Relaxed structures: F-43m AlSb(110) on Pna21 LiB3O5(100)

4 cells of AlSb(110) on 3 of LiB3O5(100), with [1-10] along [01-1]; the film is strained by +2.9% and +2.7% in the plane and −1.6% along its normal. The learned potential PET-MAD placed the film on the substrate, for up to three pairs of terminations. DFT then relaxed up to 6 Å on each side of the interface, with the rest of the substrate held and the rest of the film rigid, and the same atoms of each slab alone.

The interface (44 Al, 90 B, 30 Li, 150 O and 44 Sb atoms), relaxed in r2SCAN+rVV10:
358
Lattice="5.168 7.3279 0 -10.336 7.3279 0 0 0 60.48" pbc="T T F"
O -6.546 5.808 7.136
O -1.378 5.808 7.136
O 3.79 5.808 7.136
Li -2.835 4.88 7.361
Li 2.333 4.88 7.361
Li -2.835 12.208 7.361
B -5.719 6.177 8.042
B -0.551 6.177 8.042
B -5.719 13.505 8.042
O -4.422 5.587 8.217
O 0.746 5.587 8.217
O -4.422 12.915 8.217
O -5.987 7.164 9.049
O -0.819 7.164 9.049
O 4.349 7.164 9.049
B -3.785 5.574 9.429
B 1.383 5.574 9.429
B -3.785 12.902 9.429
O -2.861 4.622 9.603
O 2.307 4.622 9.603
O -2.861 11.95 9.603
B -5.227 7.316 10.146
B -0.059 7.316 10.146
B 5.109 7.316 10.146
O -4.083 6.553 10.382
O 1.085 6.553 10.382
O -4.083 13.88 10.382
O -1.371 3.004 10.496
O -6.539 10.332 10.496
O -1.371 10.332 10.496
B -2.294 4.096 10.824
B 2.874 4.096 10.824
B -2.294 11.424 10.824
O -0.398 0.892 11.128
B -1.438 1.834 11.109
O -5.566 8.22 11.128
O -0.398 8.22 11.128
B -6.606 9.162 11.109
B -1.438 9.162 11.109
O -6.707 5.192 11.508
O -1.539 5.192 11.508
O 3.629 5.192 11.508
O -3.353 3.664 11.752
O 1.815 3.664 11.752
Li -7.874 6.777 11.835
Li -2.706 6.777 11.835
Li 2.462 6.777 11.835
O -3.353 10.992 11.752
O -7.682 8.769 11.903
O -2.514 8.769 11.903
O 2.654 8.769 11.903
B -3.362 2.467 12.36
B -8.53 9.795 12.36
B -3.362 9.795 12.36
B -5.915 4.878 12.567
B -0.747 4.878 12.567
B -5.915 12.206 12.567
O -5.018 5.87 12.982
O 0.15 5.87 12.982
O -5.018 13.198 12.982
Li -0.004 0.508 13.223
O -0.778 3.704 13.224
Li -5.172 7.836 13.223
Li -0.004 7.836 13.223
O -5.946 11.032 13.224
O -0.778 11.032 13.224
O 1.022 2.164 13.441
O -4.146 9.492 13.441
O 1.022 9.492 13.441
B -3.95 5.494 13.778
B 1.218 5.494 13.778
O -8.103 6.413 13.774
O -2.936 6.413 13.774
O 2.232 6.413 13.774
B -3.95 12.822 13.778
B 0.273 3.248 14.126
B -4.895 10.576 14.126
B 0.273 10.576 14.126
O -3.945 4.335 14.485
O 1.223 4.335 14.485
O -3.945 11.663 14.485
O -6.529 7.999 14.637
O -1.361 7.999 14.637
O 3.807 7.999 14.637
B -7.479 6.912 14.996
B -2.311 6.912 14.996
B 2.857 6.912 14.996
B -1.366 1.83 15.343
O -0.351 2.749 15.348
B -6.534 9.158 15.343
B -1.366 9.158 15.343
O -5.519 10.077 15.348
O -0.351 10.077 15.348
O -6.726 5.818 15.653
O -1.558 5.818 15.653
O 3.61 5.818 15.653
Li -2.592 4.154 15.93
Li 2.576 4.154 15.93
O -8.534 7.356 15.909
O -3.366 7.356 15.909
O 1.802 7.356 15.909
Li -2.592 11.482 15.93
O -2.439 2.197 16.148
O -7.607 9.524 16.148
O -2.439 9.524 16.148
B -8.509 8.539 16.557
B -3.341 8.539 16.557
B 1.827 8.539 16.557
B -5.925 6.116 16.716
B -0.757 6.116 16.716
B -5.925 13.444 16.716
O -5.023 5.131 17.124
O 0.145 5.131 17.124
O -5.023 12.459 17.124
Li -0.008 3.174 17.343
Li -5.176 10.502 17.343
Li -0.008 10.502 17.343
O -5.95 7.3 17.364
O -0.782 7.3 17.364
O 4.386 7.3 17.364
O 1.026 1.51 17.62
O -4.142 8.837 17.62
O 1.026 8.837 17.62
O -2.935 4.579 17.925
O 2.233 4.579 17.925
B -3.95 5.498 17.929
B 1.218 5.498 17.929
O -2.935 11.907 17.925
B -3.95 12.826 17.929
B 0.273 0.416 18.277
B -4.895 7.744 18.277
B 0.273 7.744 18.277
O -9.113 6.657 18.636
O -3.945 6.657 18.636
O 1.223 6.657 18.636
O -1.361 2.993 18.788
O -6.529 10.321 18.788
O -1.361 10.321 18.788
B -2.311 4.08 19.147
B 2.857 4.08 19.147
B -2.311 11.408 19.147
O -0.351 0.915 19.499
B -1.366 1.834 19.494
O -5.519 8.243 19.499
O -0.351 8.243 19.499
B -6.534 9.162 19.494
B -1.366 9.162 19.494
O -6.726 5.173 19.804
O -1.558 5.173 19.804
O 3.61 5.173 19.804
O -3.366 3.636 20.06
O 1.802 3.636 20.06
Li -7.76 6.838 20.081
Li -2.592 6.838 20.081
Li 2.576 6.838 20.081
O -3.366 10.964 20.06
O -7.607 8.795 20.3
O -2.439 8.795 20.3
O 2.729 8.795 20.3
B -3.341 2.453 20.708
B -8.509 9.78 20.708
B -3.341 9.78 20.708
B -5.925 4.875 20.867
B -0.757 4.875 20.867
B -5.925 12.203 20.867
O -5.023 5.861 21.275
O 0.145 5.861 21.275
O -5.023 13.188 21.275
Li -0.008 0.49 21.494
O -0.782 3.692 21.515
Li -5.176 7.818 21.494
Li -0.008 7.818 21.494
O -5.95 11.02 21.515
O -0.782 11.02 21.515
O 1.026 2.155 21.771
O -4.142 9.482 21.771
O 1.026 9.482 21.771
B -3.95 5.494 22.08
B 1.218 5.494 22.08
O -8.103 6.413 22.076
O -2.936 6.413 22.076
O 2.232 6.413 22.076
B -3.95 12.822 22.08
B 0.273 3.248 22.428
B -4.895 10.576 22.428
B 0.273 10.576 22.428
O -3.945 4.335 22.787
O 1.223 4.335 22.787
O -3.945 11.663 22.787
O -6.529 7.999 22.939
O -1.361 7.999 22.939
O 3.807 7.999 22.939
B -7.479 6.912 23.298
B -2.311 6.912 23.298
B 2.857 6.912 23.298
B -1.366 1.83 23.645
O -0.351 2.749 23.65
B -6.534 9.158 23.645
B -1.366 9.158 23.645
O -5.519 10.077 23.65
O -0.351 10.077 23.65
O 3.613 5.816 23.939
O -6.715 5.804 23.951
O -1.511 5.82 23.963
Li -2.552 4.158 24.194
Li 2.557 4.2 24.233
O -3.349 7.344 24.219
O -8.518 7.355 24.2
O 1.81 7.358 24.238
Li -2.567 11.496 24.154
O -7.609 9.542 24.426
O -2.445 2.192 24.464
O -2.431 9.52 24.459
B -8.51 8.548 24.837
B -3.328 8.525 24.867
B 1.823 8.536 24.902
B -5.93 6.108 25.022
B -0.701 6.13 25.027
B -5.92 13.465 25.002
O -5.028 12.46 25.431
O -5.076 5.099 25.507
O 0.264 5.193 25.453
Li -5.193 10.499 25.531
Li 0.03 3.201 25.587
O -5.934 7.32 25.597
O 4.391 7.321 25.615
O -0.813 7.302 25.685
Li -0.131 10.448 25.655
O 1.016 1.542 25.861
O -4.125 8.838 25.923
O 0.984 8.85 25.953
B -3.989 12.89 26.247
O -2.936 4.616 26.259
B -4.006 5.495 26.31
O -2.915 11.971 26.257
O 2.37 4.773 26.36
B 1.243 5.605 26.37
B 0.259 0.465 26.574
B -4.94 7.759 26.556
B 0.189 7.768 26.632
O -9.132 6.702 26.9
O -1.244 3.124 26.984
O -4.026 6.655 26.992
O -6.438 10.387 26.982
O 1.112 6.729 27.083
B -2.418 3.732 27.206
O -1.589 10.263 27.162
B -2.677 11.112 27.283
B -7.348 11.387 27.376
O -0.33 0.967 27.744
O -5.561 8.27 27.75
B -6.555 9.211 27.779
O -0.535 8.267 27.851
B -1.614 9.089 27.92
B -0.516 2.353 28.089
O -3.181 3.494 28.314
O 0.646 3.106 28.357
O -3.52 11.061 28.35
O -7.656 9.061 28.529
O 2.66 4.139 28.679
O -2.725 8.848 28.714
B 1.891 2.901 28.875
Li -4.153 7.377 28.986
B -3.605 9.901 29.115
O -1.369 2.271 29.286
B -2.661 2.634 29.278
Li 4.372 7.732 29.436
Li 0.442 8.164 29.525
O -4.525 9.705 30.054
O 1.662 9.432 30.188
Sb -3.529 5.638 31.331
Sb -5.811 13.061 31.314
Sb -8.254 9.577 31.359
Al -5.565 10.332 31.379
Sb -1.136 9.404 31.601
Al -3.783 2.905 31.768
Al -8.72 6.984 31.936
Al -1.3 6.813 32.143
Al 0.611 2.995 33.511
Al 3.236 6.631 33.515
Sb -1.965 2.026 33.551
Sb 0.632 5.706 33.582
Al -4.589 6.635 33.594
Sb -7.145 5.713 33.659
Sb -4.645 9.354 33.692
Al -2.167 10.311 33.823
Al -3.262 2.956 35.741
Sb -8.528 9.363 35.744
Sb -3.283 5.687 35.757
Al -8.528 6.642 35.791
Al -0.725 6.639 35.77
Sb -0.666 9.369 35.815
Al -5.983 10.287 35.795
Sb -5.915 13.012 35.751
Sb -2.014 2.006 37.915
Al 0.54 2.944 37.914
Sb -7.182 5.67 37.915
Sb 0.57 5.67 37.915
Al -4.628 6.608 37.914
Al 3.124 6.608 37.914
Sb -4.598 9.334 37.915
Al -2.044 10.272 37.914
Al -3.336 2.944 40.059
Sb -3.306 5.67 40.06
Al -8.504 6.608 40.059
Al -0.752 6.608 40.059
Sb -8.474 9.334 40.06
Sb -0.722 9.334 40.06
Al -5.92 10.272 40.059
Sb -5.89 12.998 40.06
Sb -2.014 2.006 42.204
Al 0.54 2.944 42.204
Sb -7.182 5.67 42.204
Sb 0.57 5.67 42.204
Al -4.628 6.608 42.204
Al 3.124 6.608 42.204
Sb -4.598 9.334 42.204
Al -2.044 10.272 42.204
Al -3.336 2.944 44.349
Sb -3.306 5.67 44.349
Al -8.504 6.608 44.349
Al -0.752 6.608 44.349
Sb -8.474 9.334 44.349
Sb -0.722 9.334 44.349
Al -5.92 10.272 44.349
Sb -5.89 12.998 44.349
Sb -2.014 2.006 46.494
Al 0.54 2.944 46.493
Sb -7.182 5.67 46.494
Sb 0.57 5.67 46.494
Al -4.628 6.608 46.493
Al 3.124 6.608 46.493
Sb -4.598 9.334 46.494
Al -2.044 10.272 46.493
Al -3.341 2.948 48.633
Sb -3.321 5.678 48.647
Al -8.509 6.612 48.633
Al -0.757 6.612 48.633
Sb -8.489 9.342 48.647
Sb -0.737 9.342 48.647
Al -5.925 10.275 48.633
Sb -5.905 13.006 48.647
Sb -1.974 1.982 50.763
Sb -7.142 5.646 50.763
Sb 0.61 5.646 50.763
Sb -4.558 9.31 50.763
Al 0.572 2.926 50.855
Al -4.596 6.59 50.855
Al 3.156 6.59 50.855
Al -2.012 10.254 50.855
Al -3.694 3.212 52.352
Al -8.862 6.876 52.352
Al -1.11 6.876 52.352
Al -6.278 10.54 52.352
Sb -3.415 5.759 53.113
Sb -8.583 9.423 53.113
Sb -0.831 9.423 53.113
Sb -5.999 13.087 53.113

The strained slab of F-43m AlSb(110) alone (44 Al and 44 Sb atoms), relaxed in r2SCAN+rVV10:
88
Lattice="5.168 7.3279 0 -10.336 7.3279 0 0 0 35.84" pbc="T T F"
Sb -3.422 5.614 6.995
Sb -8.59 9.278 6.995
Sb -0.838 9.278 6.995
Sb -6.006 12.942 6.994
Al -3.696 3.063 7.761
Al -8.863 6.727 7.761
Al -1.112 6.727 7.761
Al -6.279 10.391 7.761
Al 0.581 2.781 9.267
Al -4.587 6.445 9.267
Al 3.166 6.444 9.267
Al -2.002 10.108 9.267
Sb -1.971 1.839 9.351
Sb -7.139 5.504 9.352
Sb 0.613 5.504 9.352
Sb -4.555 9.168 9.351
Al -3.328 2.805 11.493
Sb -3.309 5.537 11.47
Al -8.496 6.469 11.493
Al -0.744 6.469 11.493
Sb -8.477 9.201 11.47
Sb -0.724 9.2 11.471
Al -5.912 10.132 11.493
Sb -5.893 12.864 11.471
Sb -2.005 1.863 13.627
Al 0.549 2.801 13.627
Sb -7.173 5.527 13.627
Sb 0.579 5.527 13.627
Al -4.619 6.465 13.627
Al 3.133 6.465 13.627
Sb -4.589 9.191 13.627
Al -2.035 10.129 13.627
Al -3.327 2.801 15.771
Sb -3.297 5.527 15.772
Al -8.495 6.465 15.771
Al -0.743 6.465 15.771
Sb -8.465 9.191 15.772
Sb -0.713 9.191 15.772
Al -5.911 10.129 15.771
Sb -5.881 12.855 15.772
Sb -2.005 1.863 17.916
Al 0.549 2.801 17.916
Sb -7.173 5.527 17.916
Sb 0.579 5.527 17.916
Al -4.619 6.465 17.916
Al 3.133 6.465 17.916
Sb -4.589 9.191 17.916
Al -2.035 10.129 17.916
Al -3.327 2.801 20.061
Sb -3.297 5.527 20.061
Al -8.495 6.465 20.061
Al -0.743 6.465 20.061
Sb -8.465 9.191 20.061
Sb -0.713 9.191 20.061
Al -5.911 10.129 20.061
Sb -5.881 12.855 20.061
Sb -2.005 1.863 22.206
Al 0.549 2.801 22.206
Sb -7.173 5.527 22.206
Sb 0.579 5.527 22.206
Al -4.619 6.465 22.206
Al 3.133 6.465 22.206
Sb -4.589 9.191 22.206
Al -2.035 10.129 22.206
Al -3.332 2.804 24.345
Al -8.5 6.468 24.345
Al -0.748 6.468 24.345
Al -5.916 10.132 24.345
Sb -3.312 5.535 24.359
Sb -8.48 9.199 24.359
Sb -0.728 9.199 24.359
Sb -5.896 12.863 24.359
Sb -1.965 1.839 26.475
Sb -7.133 5.503 26.475
Sb 0.619 5.503 26.475
Sb -4.549 9.167 26.475
Al 0.581 2.783 26.567
Al -4.587 6.447 26.567
Al 3.166 6.447 26.567
Al -2.002 10.111 26.567
Al -3.684 3.069 28.064
Al -8.852 6.733 28.064
Al -1.1 6.733 28.064
Al -6.268 10.397 28.064
Sb -3.405 5.616 28.825
Sb -8.573 9.28 28.825
Sb -0.821 9.28 28.825
Sb -5.989 12.944 28.825

The interface (44 Al, 90 B, 30 Li, 150 O and 44 Sb atoms), relaxed in r2SCAN+rVV10:
358
Lattice="5.168 7.3279 0 -10.336 7.3279 0 0 0 57.6" pbc="T T F"
O -6.656 8.09 6.697
O -1.488 8.09 6.697
O 3.68 8.09 6.697
B -1.754 2.059 7.165
B -6.922 9.387 7.165
B -1.754 9.387 7.165
B -7.367 7.091 7.271
B -2.199 7.091 7.271
B 2.969 7.091 7.271
O -0.913 3.017 7.388
O -6.081 10.345 7.388
O -0.913 10.345 7.388
O -6.753 5.865 7.532
O -1.585 5.865 7.532
O 3.583 5.865 7.532
O -3.106 2.289 7.601
O -8.274 9.616 7.601
O -3.106 9.616 7.601
O -8.626 7.278 7.789
O -3.458 7.278 7.789
O 1.71 7.278 7.789
Li -2.412 4.109 7.923
Li 2.755 4.109 7.923
Li -2.412 11.436 7.923
B -8.872 8.568 8.239
B -3.704 8.568 8.239
B 1.464 8.568 8.239
B -5.917 6.055 8.621
B -0.749 6.055 8.621
B -5.917 13.383 8.621
O -4.954 5.122 8.931
O 0.214 5.122 8.931
O -4.954 12.449 8.931
Li -0.104 3.164 9.054
Li -5.272 10.492 9.054
Li -0.104 10.492 9.054
O 0.797 1.462 9.391
O -6.074 7.159 9.369
O -0.906 7.159 9.369
O 4.262 7.159 9.369
O -4.37 8.789 9.391
O 0.798 8.789 9.391
O -2.909 4.604 9.83
O 2.259 4.604 9.83
B -3.934 5.503 9.799
B 1.234 5.503 9.799
O -2.909 11.932 9.83
B -3.934 12.831 9.799
B 0.185 0.371 10.172
B -4.983 7.699 10.172
B 0.185 7.699 10.172
O -9.148 6.656 10.511
O -3.98 6.656 10.511
O 1.188 6.656 10.511
O -1.386 2.988 10.673
O -6.554 10.316 10.673
O -1.386 10.316 10.673
B -2.313 4.081 11.053
B 2.855 4.081 11.053
B -2.313 11.409 11.053
O -0.362 0.922 11.402
B -1.377 1.84 11.389
O -5.53 8.25 11.402
O -0.362 8.25 11.402
B -6.545 9.168 11.389
B -1.377 9.168 11.389
O -6.726 5.173 11.706
O -1.558 5.173 11.706
O 3.61 5.173 11.706
O -3.366 3.636 11.962
O 1.802 3.636 11.962
Li -7.76 6.838 11.983
Li -2.592 6.838 11.983
Li 2.576 6.838 11.983
O -3.366 10.964 11.962
O -7.607 8.795 12.201
O -2.439 8.795 12.201
O 2.729 8.795 12.201
B -3.341 2.453 12.61
B -8.509 9.78 12.61
B -3.341 9.78 12.61
B -5.925 4.875 12.769
B -0.757 4.875 12.769
B -5.925 12.203 12.769
O -5.023 5.861 13.177
O 0.145 5.861 13.177
O -5.023 13.188 13.177
Li -0.008 0.49 13.396
O -0.782 3.692 13.417
Li -5.176 7.818 13.396
Li -0.008 7.818 13.396
O -5.95 11.02 13.417
O -0.782 11.02 13.417
O 1.026 2.155 13.673
O -4.142 9.482 13.673
O 1.026 9.482 13.673
B -3.95 5.494 13.982
B 1.218 5.494 13.982
O -8.103 6.413 13.978
O -2.936 6.413 13.978
O 2.232 6.413 13.978
B -3.95 12.822 13.982
B 0.273 3.248 14.33
B -4.895 10.576 14.33
B 0.273 10.576 14.33
O -3.945 4.335 14.688
O 1.223 4.335 14.688
O -3.945 11.663 14.688
O -6.529 7.999 14.841
O -1.361 7.999 14.841
O 3.807 7.999 14.841
B -7.479 6.912 15.2
B -2.311 6.912 15.2
B 2.857 6.912 15.2
B -1.366 1.83 15.547
B -6.534 9.158 15.547
B -1.366 9.158 15.547
O -0.351 2.749 15.551
O -5.519 10.077 15.551
O -0.351 10.077 15.551
O -6.726 5.818 15.857
O -1.558 5.818 15.857
O 3.61 5.818 15.857
Li -2.592 4.154 16.134
Li 2.576 4.154 16.134
O -8.534 7.356 16.113
O -3.366 7.356 16.113
O 1.802 7.356 16.113
Li -2.592 11.482 16.134
O -2.439 2.197 16.352
O -7.607 9.524 16.352
O -2.439 9.524 16.352
B -8.509 8.539 16.761
B -3.341 8.539 16.761
B 1.827 8.539 16.761
B -5.925 6.116 16.92
B -0.757 6.116 16.92
B -5.925 13.444 16.92
O -5.023 5.131 17.328
O 0.145 5.131 17.328
O -5.023 12.459 17.328
Li -0.008 3.174 17.547
Li -5.176 10.502 17.547
Li -0.008 10.502 17.547
O -5.95 7.3 17.568
O -0.782 7.3 17.568
O 4.386 7.3 17.568
O 1.026 1.51 17.824
O -4.142 8.837 17.824
O 1.026 8.837 17.824
O -2.935 4.579 18.129
O 2.233 4.579 18.129
B -3.95 5.498 18.133
B 1.218 5.498 18.133
O -2.935 11.907 18.129
B -3.95 12.826 18.133
B 0.273 0.416 18.481
B -4.895 7.744 18.481
B 0.273 7.744 18.481
O -9.113 6.657 18.84
O -3.945 6.657 18.84
O 1.223 6.657 18.84
O -1.361 2.993 18.992
O -6.529 10.321 18.992
O -1.361 10.321 18.992
B -2.311 4.08 19.351
B 2.857 4.08 19.351
B -2.311 11.408 19.351
O -0.351 0.915 19.702
B -1.366 1.834 19.698
O -5.519 8.243 19.702
O -0.351 8.243 19.702
B -6.534 9.162 19.698
B -1.366 9.162 19.698
O -6.726 5.173 20.008
O -1.558 5.173 20.008
O 3.61 5.173 20.008
O -3.366 3.636 20.264
O 1.802 3.636 20.264
Li -7.76 6.838 20.285
Li -2.592 6.838 20.285
Li 2.576 6.838 20.285
O -3.366 10.964 20.264
O -7.607 8.795 20.503
O -2.439 8.795 20.503
O 2.729 8.795 20.503
B -3.341 2.453 20.912
B -8.509 9.78 20.912
B -3.341 9.78 20.912
B -5.925 4.875 21.071
B -0.757 4.875 21.071
B -5.925 12.203 21.071
O -5.023 5.861 21.479
O 0.145 5.861 21.479
O -5.023 13.188 21.479
Li -0.008 0.49 21.698
O -0.782 3.692 21.719
Li -5.176 7.818 21.698
Li -0.008 7.818 21.698
O -5.95 11.02 21.719
O -0.782 11.02 21.719
O 1.033 2.159 21.973
O -4.142 9.484 21.971
O 1.03 9.478 21.97
O -2.886 6.353 22.224
B -3.935 5.468 22.264
B 1.216 5.513 22.294
O -8.136 6.422 22.337
O 2.209 6.457 22.297
B -3.977 12.824 22.313
B 0.288 3.255 22.626
B -4.921 10.563 22.634
B 0.286 10.563 22.63
O -3.951 4.326 22.991
O 1.227 4.348 22.986
O -3.965 11.652 22.995
O 3.808 8.02 23.14
O -6.586 7.986 23.224
O -1.358 7.964 23.164
B 2.869 6.928 23.509
B -2.406 6.953 23.459
B -7.566 6.937 23.58
O -5.564 10.08 23.845
O -0.342 10.059 23.83
B -1.281 1.812 23.902
O -0.285 2.744 23.868
B -1.329 9.131 23.865
Li -2.25 11.379 23.925
B -6.527 9.128 23.956
O 3.619 5.824 24.112
O -3.539 7.556 24.129
O -6.894 5.82 24.287
O -1.853 5.88 24.329
Li 2.624 4.154 24.443
O -8.624 7.415 24.444
O 1.832 7.383 24.46
Li -2.647 4.072 24.611
O -2.403 9.559 24.661
O -2.287 2.151 24.806
B -3.407 8.645 24.904
O -7.481 9.433 24.942
B 1.951 8.533 25.138
B -8.459 8.472 25.257
B -6.032 13.359 25.268
B -6.126 6.006 25.388
B -1.128 6.095 25.441
Li 0.338 3.174 25.827
O -5.394 4.944 25.814
O 4.392 7.261 25.84
O -0.828 7.394 25.864
O -5.43 12.277 25.88
O 1.81 4.561 26.048
O -5.975 7.234 26.009
O -4.217 8.799 26.007
O -0.474 5.061 26.062
O 1.079 8.752 26.209
B -4.073 5.187 26.323
Li -5.389 10.356 26.265
O -3.277 4.16 26.391
B -4.662 7.509 26.375
O -9.272 8.674 26.35
B 0.86 5.314 26.466
B 0.367 7.604 26.464
Li 0.278 10.482 26.489
O -3.753 6.508 26.557
B -10.072 7.534 26.779
B -4.632 12.493 27.023
O 0.975 6.595 27.208
O -4.17 13.75 27.268
O -4.42 11.37 27.726
Sb 4.025 8.047 28.926
Sb -1.135 11.592 29.034
Sb 1.563 3.989 29.127
Al 1.653 6.667 29.142
Sb -3.865 8.165 29.221
Al -3.711 10.843 29.279
Al -0.895 3.249 29.695
Al -6.06 6.826 29.736
Sb 0.118 7.921 31.077
Al -2.495 7.127 31.227
Al 0.05 10.662 31.207
Al -5.163 14.443 31.231
Sb -2.61 4.401 31.302
Sb -5.138 11.75 31.331
Sb -7.772 7.988 31.36
Al -7.627 10.694 31.414
Al -1.219 3.418 33.428
Al -6.35 7.013 33.447
Al 1.352 7.081 33.369
Sb -3.794 8.007 33.426
Sb 3.906 8.029 33.415
Al -3.783 10.742 33.425
Sb -1.207 11.609 33.41
Sb 1.332 4.355 33.471
Sb -2.529 4.334 35.569
Al -2.499 7.06 35.569
Sb -7.697 7.998 35.569
Sb 0.055 7.998 35.569
Al -7.667 10.724 35.569
Al 0.085 10.724 35.569
Sb -5.113 11.662 35.569
Al -5.083 14.388 35.569
Al -1.207 3.396 37.714
Sb 1.347 4.334 37.714
Al -6.375 7.06 37.714
Al 1.377 7.06 37.714
Sb -3.821 7.998 37.714
Sb 3.931 7.998 37.714
Al -3.791 10.724 37.714
Sb -1.237 11.662 37.714
Sb -2.529 4.334 39.859
Al -2.499 7.06 39.858
Sb -7.697 7.998 39.859
Sb 0.055 7.998 39.859
Al -7.667 10.724 39.858
Al 0.085 10.724 39.858
Sb -5.113 11.662 39.859
Al -5.083 14.388 39.858
Al -1.207 3.396 42.003
Sb 1.347 4.334 42.004
Al -6.375 7.06 42.003
Al 1.377 7.06 42.003
Sb -3.821 7.998 42.004
Sb 3.931 7.998 42.004
Al -3.791 10.724 42.003
Sb -1.237 11.662 42.004
Sb -2.529 4.334 44.148
Al -2.499 7.06 44.148
Sb -7.697 7.998 44.148
Sb 0.055 7.998 44.148
Al -7.667 10.724 44.148
Al 0.085 10.724 44.148
Sb -5.113 11.662 44.148
Al -5.083 14.388 44.148
Al -1.202 3.393 46.288
Sb 1.362 4.327 46.301
Al -6.37 7.057 46.288
Al 1.382 7.057 46.288
Sb -3.806 7.99 46.301
Sb 3.946 7.99 46.301
Al -3.786 10.721 46.288
Sb -1.222 11.654 46.301
Sb -2.569 4.358 48.418
Sb -7.737 8.022 48.418
Sb 0.015 8.022 48.418
Sb -5.153 11.686 48.418
Al -2.531 7.078 48.509
Al -7.699 10.742 48.509
Al 0.053 10.742 48.509
Al -5.115 14.406 48.509
Al -0.849 3.128 50.006
Al -6.017 6.792 50.006
Al 1.735 6.792 50.006
Al -3.433 10.456 50.006
Sb 1.456 4.245 50.767
Sb -3.712 7.909 50.767
Sb 4.04 7.909 50.767
Sb -1.128 11.573 50.767
